Relaxed structures from a DFT study of these cases:
- dicarbonyl(cyclopentadienyl)(ethyl)ruthenium adsorbed on a full inhibitor layer of aniline (bound by aniline → C6H6N* + ½ H2; 1.9 per nm²) on bare Ru(0001)
- the reaction RuCpEt(CO)2 → Ru(C5H5)Et(CO)* + CO* (RuCpEt(CO)2 = dicarbonyl(cyclopentadienyl)(ethyl)ruthenium) at a full inhibitor layer of aniline (bound by aniline → C6H6N* + ½ H2; 1.9 per nm²) on bare Ru(0001)
- the reaction RuCpEt(CO)2 → C9H9O2Ru* + H* (by C-H scission; RuCpEt(CO)2 = dicarbonyl(cyclopentadienyl)(ethyl)ruthenium) at a full inhibitor layer of aniline (bound by aniline → C6H6N* + ½ H2; 1.9 per nm²) on bare Ru(0001)
- the reaction [C6H6N]* + RuCpEt(CO)2 → [C6H6N]Ru(C5H5)Et(CO)* + CO (RuCpEt(CO)2 = dicarbonyl(cyclopentadienyl)(ethyl)ruthenium) at a full inhibitor layer of aniline (bound by aniline → C6H6N* + ½ H2; 1.9 per nm²) on bare Ru(0001)
- dicarbonyl(cyclopentadienyl)(ethyl)ruthenium adsorbed on a full inhibitor layer of aniline (bound by aniline → C6H6N* + ½ H2; 1.9 per nm²), less one molecule per cell, on bare Ru(0001)
- the reaction RuCpEt(CO)2 → Ru(C5H5)Et(CO)* + CO* (RuCpEt(CO)2 = dicarbonyl(cyclopentadienyl)(ethyl)ruthenium) at a full inhibitor layer of aniline (bound by aniline → C6H6N* + ½ H2; 1.9 per nm²), less one molecule per cell, on bare Ru(0001)

They can include metastable forms and reference structures, such as a clean host or a free molecule. Learned potentials proposed many of the starting structures, and made any amorphous part.

A slab (C27H28N3O2Ru101), relaxed in r2SCAN+rVV10 with the first 50 atoms held:
161
Lattice="13.485 0 0 -6.7425 11.6784 0 0 0 27.5" pbc="T T F"
Ru 0 1.557 6
Ru 2.697 1.557 6
Ru 5.394 1.557 6
Ru 8.091 1.557 6
Ru 10.788 1.557 6
Ru -1.349 3.893 6
Ru 1.348 3.893 6
Ru 4.045 3.893 6
Ru 6.742 3.893 6
Ru 9.439 3.893 6
Ru -2.697 6.229 6
Ru 0 6.229 6
Ru 2.697 6.229 6
Ru 5.394 6.229 6
Ru 8.091 6.229 6
Ru -4.046 8.564 6
Ru -1.349 8.564 6
Ru 1.348 8.564 6
Ru 4.045 8.564 6
Ru 6.742 8.564 6
Ru -5.394 10.9 6
Ru -2.697 10.9 6
Ru 0 10.9 6
Ru 2.697 10.9 6
Ru 5.394 10.9 6
Ru 1.348 0.779 8.126
Ru 4.045 0.779 8.126
Ru 6.742 0.779 8.126
Ru 9.439 0.779 8.126
Ru 12.136 0.779 8.126
Ru 0 3.114 8.126
Ru 2.697 3.114 8.126
Ru 5.394 3.114 8.126
Ru 8.091 3.114 8.126
Ru 10.788 3.114 8.126
Ru -1.349 5.45 8.126
Ru 1.348 5.45 8.126
Ru 4.045 5.45 8.126
Ru 6.742 5.45 8.126
Ru 9.439 5.45 8.126
Ru -2.697 7.786 8.126
Ru 0 7.786 8.126
Ru 2.697 7.786 8.126
Ru 5.394 7.786 8.126
Ru 8.091 7.786 8.126
Ru -4.046 10.121 8.126
Ru -1.349 10.121 8.126
Ru 1.348 10.121 8.126
Ru 4.045 10.121 8.126
Ru 6.742 10.121 8.126
Ru 2.69 1.553 10.241
Ru -1.347 3.899 10.233
Ru 1.351 3.892 10.244
Ru 4.05 3.891 10.237
Ru 6.757 3.851 10.226
Ru 5.364 6.246 10.2
Ru 8.119 6.235 10.212
Ru -4.038 8.565 10.249
Ru -1.339 8.553 10.246
Ru -2.701 10.898 10.215
Ru 2.695 10.906 10.226
Ru -0.002 1.544 10.252
Ru 5.399 1.549 10.26
Ru 8.094 1.56 10.259
Ru 10.793 1.552 10.273
Ru 9.441 3.887 10.273
Ru -2.687 6.219 10.264
Ru 0.005 6.218 10.278
Ru 2.691 6.238 10.252
Ru 1.365 8.581 10.256
Ru 4.037 8.579 10.251
Ru 6.755 8.583 10.252
Ru -5.392 10.899 10.266
Ru 0.01 10.9 10.273
Ru 5.402 10.899 10.257
Ru 6.732 5.47 12.183
Ru 1.366 0.76 12.291
Ru 4.026 0.787 12.3
Ru 9.432 0.79 12.306
Ru 12.156 0.771 12.295
Ru 0.048 3.054 12.321
Ru 2.721 3.115 12.263
Ru 10.806 3.114 12.339
Ru 1.395 5.427 12.326
Ru -1.337 5.481 12.349
Ru 4.078 5.457 12.306
Ru 9.405 5.506 12.314
Ru 8.12 7.726 12.309
Ru -2.668 7.793 12.284
Ru 0.025 7.789 12.321
Ru 5.401 7.771 12.27
Ru -1.351 10.09 12.276
Ru 6.739 10.132 12.322
Ru 6.73 0.754 12.36
Ru 5.414 3.119 12.365
Ru 8.084 3.168 12.379
Ru 2.755 7.79 12.357
Ru -4.071 10.08 12.358
Ru 4.067 10.119 12.416
Ru 1.422 10.185 12.393
C 1.658 8.781 13.895
N 8.439 6.444 14.023
C 7.316 5.577 14.233
C 5.992 6.127 14.235
C 4.818 10.059 14.189
N 6.408 0.396 14.432
C 3.983 0.551 14.422
C -1.003 2.466 14.363
C 0.226 3.196 14.437
C 7.511 4.126 14.389
C 0.203 4.644 14.431
N 1.397 5.287 14.448
C 4.793 5.313 14.373
H 5.922 7.21 14.421
O 0.685 8.101 14.379
C -2.917 9.363 14.408
C -1.622 10.005 14.416
C -1.544 11.443 14.394
C -4.032 11.541 14.409
C 11.206 3.134 14.48
C 6.306 3.327 14.523
C 5.007 3.886 14.479
C -2.279 4.559 14.535
C -1.079 5.331 14.509
C -4.123 10.118 14.515
H 12.535 1.4 14.599
H 0.377 11.365 14.582
H 1.821 0.432 14.694
H 1.264 6.261 14.721
H 3.681 7.473 14.734
H -2.948 8.305 14.683
O 5.947 10.095 14.659
H 1.128 2.731 14.823
H -0.778 9.451 14.809
H 4.039 1.514 14.911
H 6.414 2.313 14.891
H 10.373 2.601 14.92
H 4.177 3.322 14.891
H 10.294 5.046 14.853
H 3.955 5.7 14.935
H -1.078 6.338 14.915
H 8.945 6.706 14.868
H -5.041 9.66 14.864
H 8.378 3.81 14.971
Ru 2.947 10.014 14.965
H 8.644 1.256 15.227
C 3.618 8.061 15.645
C 9.042 0.451 15.829
H 11.247 0.775 15.802
H 4.64 8.215 15.999
C 10.401 0.199 16.131
H 1.725 7.425 16.541
H 0.446 11.066 16.515
C 1.521 11.129 16.494
H 3.019 6.243 16.658
C 2.802 7.317 16.69
C 3.734 10.707 16.93
C 2.395 10.264 17.171
H 4.638 10.263 17.315
H 3.039 7.648 17.703
H 2.093 9.436 17.785

A slab (C27H28N3O2Ru101), relaxed in r2SCAN+rVV10 with the first 50 atoms held:
161
Lattice="13.485 0 0 -6.7425 11.6784 0 0 0 27.5" pbc="T T F"
Ru 0 1.557 6
Ru 2.697 1.557 6
Ru 5.394 1.557 6
Ru 8.091 1.557 6
Ru 10.788 1.557 6
Ru -1.349 3.893 6
Ru 1.348 3.893 6
Ru 4.045 3.893 6
Ru 6.742 3.893 6
Ru 9.439 3.893 6
Ru -2.697 6.229 6
Ru 0 6.229 6
Ru 2.697 6.229 6
Ru 5.394 6.229 6
Ru 8.091 6.229 6
Ru -4.046 8.564 6
Ru -1.349 8.564 6
Ru 1.348 8.564 6
Ru 4.045 8.564 6
Ru 6.742 8.564 6
Ru -5.394 10.9 6
Ru -2.697 10.9 6
Ru 0 10.9 6
Ru 2.697 10.9 6
Ru 5.394 10.9 6
Ru 1.348 0.779 8.126
Ru 4.045 0.779 8.126
Ru 6.742 0.779 8.126
Ru 9.439 0.779 8.126
Ru 12.136 0.779 8.126
Ru 0 3.114 8.126
Ru 2.697 3.114 8.126
Ru 5.394 3.114 8.126
Ru 8.091 3.114 8.126
Ru 10.788 3.114 8.126
Ru -1.349 5.45 8.126
Ru 1.348 5.45 8.126
Ru 4.045 5.45 8.126
Ru 6.742 5.45 8.126
Ru 9.439 5.45 8.126
Ru -2.697 7.786 8.126
Ru 0 7.786 8.126
Ru 2.697 7.786 8.126
Ru 5.394 7.786 8.126
Ru 8.091 7.786 8.126
Ru -4.046 10.121 8.126
Ru -1.349 10.121 8.126
Ru 1.348 10.121 8.126
Ru 4.045 10.121 8.126
Ru 6.742 10.121 8.126
Ru 2.688 1.555 10.238
Ru -1.344 3.902 10.231
Ru 1.348 3.898 10.24
Ru 4.047 3.888 10.223
Ru 6.757 3.858 10.225
Ru 5.379 6.245 10.213
Ru 8.105 6.23 10.229
Ru -1.338 8.557 10.244
Ru -2.699 10.898 10.219
Ru 2.703 10.92 10.208
Ru -0.004 1.544 10.252
Ru 8.1 1.548 10.274
Ru 5.401 1.554 10.26
Ru 10.793 1.552 10.271
Ru 9.455 3.902 10.269
Ru -2.693 6.218 10.269
Ru 0 6.222 10.28
Ru 2.695 6.232 10.255
Ru -4.04 8.564 10.251
Ru 1.357 8.59 10.258
Ru 4.043 8.577 10.254
Ru 6.751 8.582 10.255
Ru -5.395 10.901 10.26
Ru 0.013 10.901 10.271
Ru 5.391 10.89 10.267
Ru 6.748 5.443 12.245
Ru 1.364 0.764 12.293
Ru 4.02 0.803 12.296
Ru 9.428 0.777 12.314
Ru 12.159 0.768 12.294
Ru 0.051 3.061 12.315
Ru 2.717 3.118 12.255
Ru 8.129 3.093 12.31
Ru 10.807 3.117 12.333
Ru 1.395 5.441 12.329
Ru 4.067 5.456 12.302
Ru 9.407 5.519 12.337
Ru 8.116 7.738 12.316
Ru -2.673 7.796 12.282
Ru 0.028 7.805 12.318
Ru 2.728 7.785 12.279
Ru 5.421 7.792 12.284
Ru -1.353 10.099 12.285
Ru 6.742 10.13 12.312
Ru 6.729 0.771 12.366
Ru 5.415 3.123 12.354
Ru -1.343 5.486 12.355
Ru -4.072 10.084 12.355
Ru 1.409 10.16 12.442
Ru 4.07 10.096 12.473
N 8.387 6.485 14.062
C 1.437 9.141 14.112
C 5.885 6.339 14.241
C 4.771 10.204 14.244
C 7.211 4.281 14.258
C 7.19 5.725 14.275
N 6.374 0.522 14.45
C 3.953 0.659 14.423
C -1.017 2.51 14.363
C 0.217 3.233 14.433
C 0.204 4.681 14.434
C 4.661 5.566 14.403
O 0.705 8.174 14.422
C -2.952 9.473 14.419
C -1.653 10.112 14.421
C -1.572 11.556 14.399
C -4.063 11.654 14.394
C 11.199 3.19 14.474
C 6.008 3.489 14.457
H 8.18 3.801 14.468
C 4.752 4.141 14.485
C -2.278 4.617 14.536
N 1.401 5.319 14.459
C -1.072 5.375 14.516
H 5.854 7.42 14.454
C -4.156 10.228 14.508
H 12.51 1.445 14.602
H 0.352 11.507 14.63
H 1.789 0.547 14.673
H 1.272 6.29 14.743
H 3.359 7.7 14.666
H -2.983 8.419 14.706
H 1.113 2.762 14.826
O 5.833 10.24 14.826
H 4.004 1.638 14.881
H 6.125 2.484 14.855
H 10.364 2.664 14.915
H 3.875 3.628 14.864
H 10.298 5.11 14.854
H 3.813 6.014 14.893
H -1.064 6.386 14.911
H 8.843 6.814 14.911
H -0.834 9.568 14.871
H -5.077 9.78 14.863
Ru 2.809 10.265 15.057
H 8.639 1.536 15.373
C 3.413 8.264 15.602
H 11.24 0.958 15.912
H 4.472 8.327 15.86
C 9.023 0.711 15.955
C 10.377 0.402 16.229
H 1.585 7.638 16.631
H 0.4 11.374 16.616
C 1.477 11.397 16.592
H 2.878 6.448 16.659
C 2.668 7.523 16.702
C 3.678 10.886 16.997
C 2.328 10.479 17.237
H 4.572 10.398 17.353
H 2.984 7.855 17.693
H 2.004 9.645 17.833

A slab (C27H28N3O2Ru101), relaxed in r2SCAN+rVV10 with the first 50 atoms held:
161
Lattice="13.485 0 0 -6.7425 11.6784 0 0 0 27.5" pbc="T T F"
Ru 0 1.557 6
Ru 2.697 1.557 6
Ru 5.394 1.557 6
Ru 8.091 1.557 6
Ru 10.788 1.557 6
Ru -1.349 3.893 6
Ru 1.348 3.893 6
Ru 4.045 3.893 6
Ru 6.742 3.893 6
Ru 9.439 3.893 6
Ru -2.697 6.229 6
Ru 0 6.229 6
Ru 2.697 6.229 6
Ru 5.394 6.229 6
Ru 8.091 6.229 6
Ru -4.046 8.564 6
Ru -1.349 8.564 6
Ru 1.348 8.564 6
Ru 4.045 8.564 6
Ru 6.742 8.564 6
Ru -5.394 10.9 6
Ru -2.697 10.9 6
Ru 0 10.9 6
Ru 2.697 10.9 6
Ru 5.394 10.9 6
Ru 1.348 0.779 8.126
Ru 4.045 0.779 8.126
Ru 6.742 0.779 8.126
Ru 9.439 0.779 8.126
Ru 12.136 0.779 8.126
Ru 0 3.114 8.126
Ru 2.697 3.114 8.126
Ru 5.394 3.114 8.126
Ru 8.091 3.114 8.126
Ru 10.788 3.114 8.126
Ru -1.349 5.45 8.126
Ru 1.348 5.45 8.126
Ru 4.045 5.45 8.126
Ru 6.742 5.45 8.126
Ru 9.439 5.45 8.126
Ru -2.697 7.786 8.126
Ru 0 7.786 8.126
Ru 2.697 7.786 8.126
Ru 5.394 7.786 8.126
Ru 8.091 7.786 8.126
Ru -4.046 10.121 8.126
Ru -1.349 10.121 8.126
Ru 1.348 10.121 8.126
Ru 4.045 10.121 8.126
Ru 6.742 10.121 8.126
Ru -0.009 1.543 10.246
Ru 2.689 1.559 10.232
Ru -1.343 3.895 10.236
Ru 1.345 3.901 10.24
Ru 4.047 3.891 10.218
Ru 6.759 3.86 10.227
Ru 5.377 6.244 10.208
Ru 8.106 6.228 10.226
Ru -4.041 8.565 10.248
Ru -1.341 8.558 10.241
Ru 1.354 8.575 10.249
Ru -5.391 10.909 10.243
Ru -2.697 10.896 10.211
Ru 8.092 1.548 10.281
Ru 10.789 1.549 10.274
Ru 5.402 1.558 10.254
Ru 9.458 3.897 10.272
Ru -2.694 6.216 10.27
Ru -0.001 6.22 10.276
Ru 2.698 6.231 10.253
Ru 4.045 8.595 10.265
Ru 6.747 8.575 10.251
Ru 0.005 10.905 10.259
Ru 2.722 10.906 10.251
Ru 5.397 10.898 10.256
Ru 2.713 3.12 12.248
Ru 6.748 5.449 12.245
Ru 1.388 0.782 12.285
Ru 4.017 0.806 12.282
Ru 9.412 0.763 12.342
Ru 0.048 3.055 12.329
Ru 5.411 3.132 12.344
Ru 8.13 3.097 12.316
Ru 10.813 3.109 12.346
Ru 1.397 5.454 12.329
Ru 4.069 5.459 12.3
Ru 9.409 5.514 12.336
Ru 8.118 7.738 12.315
Ru -2.679 7.799 12.277
Ru 0.022 7.804 12.304
Ru 2.734 7.801 12.278
Ru 5.421 7.798 12.284
Ru -1.363 10.107 12.281
Ru 6.796 10.073 12.322
Ru 6.713 0.774 12.365
Ru 12.156 0.778 12.362
Ru -1.347 5.485 12.358
Ru -4.078 10.085 12.355
Ru 1.372 10.144 12.393
Ru 4.03 10.097 12.496
C 5.443 10.855 13.709
N 8.389 6.484 14.06
C 5.889 6.367 14.235
C 1.242 9.171 14.171
C 7.187 4.294 14.265
C 7.185 5.736 14.275
C 2.607 0 14.382
N 6.304 0.56 14.432
C 3.878 0.691 14.409
C -0.959 2.572 14.423
C 0.259 3.31 14.448
C 0.232 4.758 14.437
C 4.654 5.613 14.397
H 5.873 7.45 14.439
O 0.548 8.165 14.418
C -3.01 9.504 14.418
C -1.713 10.15 14.41
C -1.643 11.597 14.383
C 11.244 3.236 14.484
C 5.973 3.518 14.453
H 8.15 3.804 14.481
C 4.724 4.188 14.479
C -2.248 4.666 14.526
C -1.051 5.437 14.517
N 1.426 5.398 14.463
H 3.289 7.789 14.472
C -4.216 10.253 14.508
H 0.273 11.546 14.649
H 1.71 0.56 14.665
H 12.593 1.529 14.711
H 1.289 6.372 14.729
H -3.033 8.452 14.713
H 1.167 2.856 14.835
H 10.32 5.151 14.833
O 5.984 10.753 14.8
H 3.923 1.675 14.858
H 6.073 2.511 14.851
H 3.838 3.686 14.853
H 3.804 6.075 14.866
H -1.059 6.451 14.899
H 8.845 6.814 14.909
H -0.907 9.629 14.906
H -5.137 9.806 14.864
Ru 2.513 10.355 14.888
H 10.419 2.72 14.953
H 8.623 1.673 15.287
C 3.431 8.46 15.333
H 4.501 8.672 15.371
H 11.212 0.933 15.66
C 8.99 0.823 15.842
C 10.34 0.439 16.037
C 1.429 11.563 16.538
H 3.344 6.712 16.623
H 1.871 7.674 16.642
C 2.96 7.738 16.587
H 0.358 11.61 16.64
C 3.618 10.924 16.786
H 4.506 10.381 17.065
C 2.265 10.588 17.117
H 3.319 8.227 17.493
H 1.931 9.774 17.735

A slab (C27H28N3O2Ru101), relaxed in r2SCAN+rVV10 with the first 50 atoms held:
161
Lattice="13.485 0 0 -6.7425 11.6784 0 0 0 27.5" pbc="T T F"
Ru 0 1.557 6
Ru 2.697 1.557 6
Ru 5.394 1.557 6
Ru 8.091 1.557 6
Ru 10.788 1.557 6
Ru -1.349 3.893 6
Ru 1.348 3.893 6
Ru 4.045 3.893 6
Ru 6.742 3.893 6
Ru 9.439 3.893 6
Ru -2.697 6.229 6
Ru 0 6.229 6
Ru 2.697 6.229 6
Ru 5.394 6.229 6
Ru 8.091 6.229 6
Ru -4.046 8.564 6
Ru -1.349 8.564 6
Ru 1.348 8.564 6
Ru 4.045 8.564 6
Ru 6.742 8.564 6
Ru -5.394 10.9 6
Ru -2.697 10.9 6
Ru 0 10.9 6
Ru 2.697 10.9 6
Ru 5.394 10.9 6
Ru 1.348 0.779 8.126
Ru 4.045 0.779 8.126
Ru 6.742 0.779 8.126
Ru 9.439 0.779 8.126
Ru 12.136 0.779 8.126
Ru 0 3.114 8.126
Ru 2.697 3.114 8.126
Ru 5.394 3.114 8.126
Ru 8.091 3.114 8.126
Ru 10.788 3.114 8.126
Ru -1.349 5.45 8.126
Ru 1.348 5.45 8.126
Ru 4.045 5.45 8.126
Ru 6.742 5.45 8.126
Ru 9.439 5.45 8.126
Ru -2.697 7.786 8.126
Ru 0 7.786 8.126
Ru 2.697 7.786 8.126
Ru 5.394 7.786 8.126
Ru 8.091 7.786 8.126
Ru -4.046 10.121 8.126
Ru -1.349 10.121 8.126
Ru 1.348 10.121 8.126
Ru 4.045 10.121 8.126
Ru 6.742 10.121 8.126
Ru -0.002 1.539 10.247
Ru 2.691 1.552 10.244
Ru -1.349 3.894 10.236
Ru 1.345 3.89 10.234
Ru 4.053 3.898 10.237
Ru 6.753 3.874 10.249
Ru 5.367 6.238 10.226
Ru 8.099 6.228 10.23
Ru -4.052 8.573 10.24
Ru -1.344 8.553 10.239
Ru 1.358 8.57 10.242
Ru 6.746 8.571 10.223
Ru -5.392 10.902 10.232
Ru -2.699 10.894 10.224
Ru 5.4 10.91 10.227
Ru 5.398 1.567 10.267
Ru 8.09 1.562 10.281
Ru 10.789 1.564 10.273
Ru 9.448 3.888 10.269
Ru -2.691 6.216 10.257
Ru 0.003 6.21 10.263
Ru 2.691 6.235 10.251
Ru 4.047 8.598 10.251
Ru -0.001 10.91 10.269
Ru 2.707 10.891 10.265
Ru 1.355 0.748 12.274
Ru 4.023 0.778 12.297
Ru 9.45 0.755 12.313
Ru 12.137 0.752 12.293
Ru 0.052 3.039 12.323
Ru 2.712 3.093 12.257
Ru 10.822 3.108 12.344
Ru 1.409 5.42 12.298
Ru 4.044 5.474 12.272
Ru 6.716 5.489 12.277
Ru 9.43 5.533 12.299
Ru 8.115 7.743 12.303
Ru -2.669 7.799 12.27
Ru 0.013 7.764 12.293
Ru 5.368 7.794 12.262
Ru -1.335 10.078 12.298
Ru 4.034 10.138 12.342
Ru 6.728 0.778 12.353
Ru 5.389 3.148 12.36
Ru 8.082 3.126 12.432
Ru -1.338 5.463 12.369
Ru 2.761 7.816 12.368
Ru -4.073 10.115 12.356
Ru 1.388 10.126 12.36
Ru 6.711 10.107 12.423
C 1.444 8.593 13.925
N 8.615 6.588 14.02
C 6.623 9.754 14.223
C 7.668 5.555 14.26
C 3.963 0.471 14.419
N 6.413 0.545 14.439
C -0.918 2.486 14.383
C 0.333 3.167 14.438
C 0.363 4.61 14.418
C 5.342 4.734 14.421
N 1.575 5.222 14.411
C 6.272 5.832 14.374
O 0.472 7.915 14.378
C -2.57 9.271 14.396
C -1.391 10.07 14.441
C -3.954 11.299 14.439
C -1.482 11.504 14.4
C 11.307 3.188 14.477
C 5.801 3.387 14.517
C 8.141 4.198 14.491
C -2.113 4.621 14.534
C -0.893 5.335 14.518
C -3.858 9.88 14.505
H 12.579 1.432 14.645
C 7.226 3.149 14.603
H 5.941 6.837 14.614
H 3.515 6.957 14.591
H 0.426 11.559 14.585
H 4.302 4.944 14.683
H 1.466 6.188 14.715
H -2.464 8.215 14.666
Ru 2.877 9.62 14.68
H 1.847 0.07 14.753
H 9.396 0.988 14.776
H 1.227 2.663 14.794
H 9.191 6.854 14.816
H -0.486 9.64 14.839
H 3.876 1.43 14.915
H 9.115 4.065 14.927
H -2.978 5.168 14.874
H -0.858 6.34 14.913
H -4.673 9.294 14.895
H 5.163 2.659 14.992
H 10.501 2.687 15
H 7.529 2.22 15.055
H 5.109 11.594 15.26
C 9.627 0.137 15.411
C 3.6 7.683 15.4
O 6.641 9.491 15.363
H 4.662 7.863 15.559
C 4.175 11.29 15.693
C 1.934 11.077 16.192
H 0.881 11.28 16.291
H 1.868 7.173 16.635
C 4.017 10.21 16.581
H 3.206 6.037 16.737
C 2.959 7.101 16.65
C 2.629 10.094 16.912
H 4.818 9.599 16.963
H 3.312 7.587 17.561
H 2.185 9.397 17.601

A slab (C18H18N3Ru100), relaxed in r2SCAN+rVV10 with the first 50 atoms held:
139
Lattice="13.485 0 0 -6.7425 11.6784 0 0 0 22.5" pbc="T T F"
Ru 0 1.557 6
Ru 2.697 1.557 6
Ru 5.394 1.557 6
Ru 8.091 1.557 6
Ru 10.788 1.557 6
Ru -1.349 3.893 6
Ru 1.348 3.893 6
Ru 4.045 3.893 6
Ru 6.742 3.893 6
Ru 9.439 3.893 6
Ru -2.697 6.229 6
Ru 0 6.229 6
Ru 2.697 6.229 6
Ru 5.394 6.229 6
Ru 8.091 6.229 6
Ru -4.046 8.564 6
Ru -1.349 8.564 6
Ru 1.348 8.564 6
Ru 4.045 8.564 6
Ru 6.742 8.564 6
Ru -5.394 10.9 6
Ru -2.697 10.9 6
Ru 0 10.9 6
Ru 2.697 10.9 6
Ru 5.394 10.9 6
Ru 1.348 0.779 8.126
Ru 4.045 0.779 8.126
Ru 6.742 0.779 8.126
Ru 9.439 0.779 8.126
Ru 12.136 0.779 8.126
Ru 0 3.114 8.126
Ru 2.697 3.114 8.126
Ru 5.394 3.114 8.126
Ru 8.091 3.114 8.126
Ru 10.788 3.114 8.126
Ru -1.349 5.45 8.126
Ru 1.348 5.45 8.126
Ru 4.045 5.45 8.126
Ru 6.742 5.45 8.126
Ru 9.439 5.45 8.126
Ru -2.697 7.786 8.126
Ru 0 7.786 8.126
Ru 2.697 7.786 8.126
Ru 5.394 7.786 8.126
Ru 8.091 7.786 8.126
Ru -4.046 10.121 8.126
Ru -1.349 10.121 8.126
Ru 1.348 10.121 8.126
Ru 4.045 10.121 8.126
Ru 6.742 10.121 8.126
Ru 2.694 1.553 10.234
Ru -1.348 3.893 10.241
Ru 1.345 3.894 10.241
Ru 4.049 3.894 10.238
Ru 6.75 3.874 10.248
Ru 2.694 6.234 10.248
Ru 5.37 6.238 10.219
Ru 8.094 6.229 10.233
Ru -4.044 8.57 10.246
Ru -1.344 8.553 10.235
Ru 1.361 8.57 10.243
Ru 6.743 8.581 10.231
Ru -5.393 10.901 10.248
Ru -2.699 10.898 10.225
Ru -0.001 1.546 10.254
Ru 5.404 1.56 10.276
Ru 8.091 1.562 10.277
Ru 10.791 1.56 10.261
Ru 9.448 3.889 10.272
Ru -2.695 6.218 10.263
Ru 0.004 6.216 10.26
Ru 4.044 8.573 10.251
Ru 0.005 10.914 10.266
Ru 2.699 10.91 10.263
Ru 5.398 10.899 10.262
Ru 1.349 0.739 12.285
Ru 12.146 0.726 12.309
Ru 4.034 0.778 12.314
Ru 9.462 0.762 12.306
Ru 0.056 3.053 12.327
Ru 2.716 3.09 12.263
Ru 10.822 3.108 12.345
Ru 1.41 5.456 12.326
Ru 4.037 5.473 12.284
Ru 6.712 5.492 12.281
Ru 9.421 5.537 12.305
Ru -2.657 7.801 12.285
Ru 0.052 7.791 12.27
Ru 2.72 7.814 12.291
Ru 5.364 7.83 12.277
Ru 8.091 7.765 12.316
Ru -1.311 10.064 12.298
Ru 1.399 10.104 12.293
Ru 4.048 10.13 12.31
Ru 6.71 10.116 12.294
Ru 6.763 0.745 12.392
Ru 5.386 3.141 12.358
Ru 8.082 3.125 12.427
Ru -1.337 5.49 12.378
Ru -4.083 10.105 12.358
N 8.575 6.593 14.025
C 7.617 5.567 14.262
C 4.075 0.402 14.422
C -0.941 2.55 14.418
C 0.358 4.681 14.443
C 5.291 4.754 14.408
C 6.22 5.851 14.377
C -2.672 9.205 14.4
C -3.903 11.325 14.44
C -1.402 11.352 14.433
N 6.51 0.375 14.497
C 0.315 3.231 14.452
C 11.294 3.264 14.478
C 5.749 3.401 14.507
C 8.089 4.205 14.488
C -2.124 4.703 14.523
N 1.571 5.291 14.468
C -0.894 5.412 14.526
C -3.92 9.905 14.51
C -1.419 9.914 14.454
C 7.172 3.154 14.599
H 5.877 6.858 14.609
H 1.935 0.174 14.745
H 12.531 1.493 14.687
H 4.248 4.969 14.666
H 1.478 6.268 14.746
H -2.651 8.146 14.674
H 0.528 11.416 14.736
H 1.205 2.726 14.814
H 9.14 6.857 14.83
H -0.537 9.396 14.82
H 9.066 4.077 14.921
H -2.994 5.247 14.857
H -0.852 6.418 14.933
H -4.802 9.385 14.864
H 4.057 1.346 14.951
H 7.474 2.212 15.029
H 5.104 2.685 14.992
H 10.464 2.756 14.959
